Relaxed surfaces of InAgS2 (Pnma)

Miller indices refer to the conventional cell with roughly a = 12.9 Å, b = 3.9 Å, c = 6.5 Å. A slab's termination, or an adsorbate's site, needn't be the most stable one. Unless it was free, the lattice is the bulk crystal's, which may come from another functional.

A (011) slab (16 Ag, 16 In and 32 S atoms), relaxed in r2SCAN with the first 24 atoms held:
64
Lattice="7.7548 0 0 0 13.0411 0 0 0 28.1557" pbc="T T F"
In 0.388 8.325 11.487
In 4.265 11.237 11.487
S 5.61 0.487 12.256
S 1.733 6.034 12.256
S 6.141 7.007 12.559
S 2.264 12.555 12.559
In 3.609 1.805 13.328
In 7.486 4.716 13.328
Ag 7.655 1.055 13.424
Ag 3.778 5.466 13.424
S 0.699 9.336 13.881
S 4.577 10.226 13.881
S 1.388 2.815 14.275
S 5.265 3.705 14.275
Ag 2.187 7.575 14.731
Ag 6.065 11.986 14.731
In 6.234 8.325 14.828
In 2.356 11.237 14.828
S 3.701 0.487 15.596
S 7.579 6.034 15.596
S 4.232 7.007 15.9
S 0.355 12.555 15.9
In 1.7 1.805 16.668
In 5.577 4.716 16.668
S 4.4 9.042 7.163
S 0.523 10.519 7.163
In 2.144 8.942 8.294
In 6.021 10.62 8.294
Ag 5.737 7.365 8.426
Ag 1.86 12.197 8.426
S 7.413 0.722 8.665
S 3.535 5.799 8.665
S 0.339 7.207 9.068
S 4.217 12.354 9.068
Ag 1.489 1.727 9.86
Ag 5.366 4.793 9.86
In 5.455 1.462 9.962
In 1.578 5.058 9.962
S 2.727 9.25 10.718
S 6.604 10.312 10.718
S 3.438 2.778 10.823
S 7.315 3.743 10.823
Ag 4.221 7.186 10.978
Ag 0.344 12.375 10.978
Ag 5.621 0.666 17.178
Ag 1.744 5.855 17.178
S 6.405 9.299 17.333
S 2.527 10.263 17.333
S 7.115 2.729 17.437
S 3.238 3.792 17.437
In 4.387 7.983 18.194
In 0.51 11.579 18.194
Ag 0.599 8.248 18.296
Ag 4.476 11.314 18.296
S 1.748 0.687 19.087
S 5.626 5.834 19.087
S 2.43 7.242 19.49
S 6.307 12.319 19.49
Ag 4.105 0.844 19.73
Ag 0.228 5.676 19.73
In 7.699 2.421 19.862
In 3.821 4.1 19.862
S 5.442 2.522 20.993
S 1.565 3.999 20.993
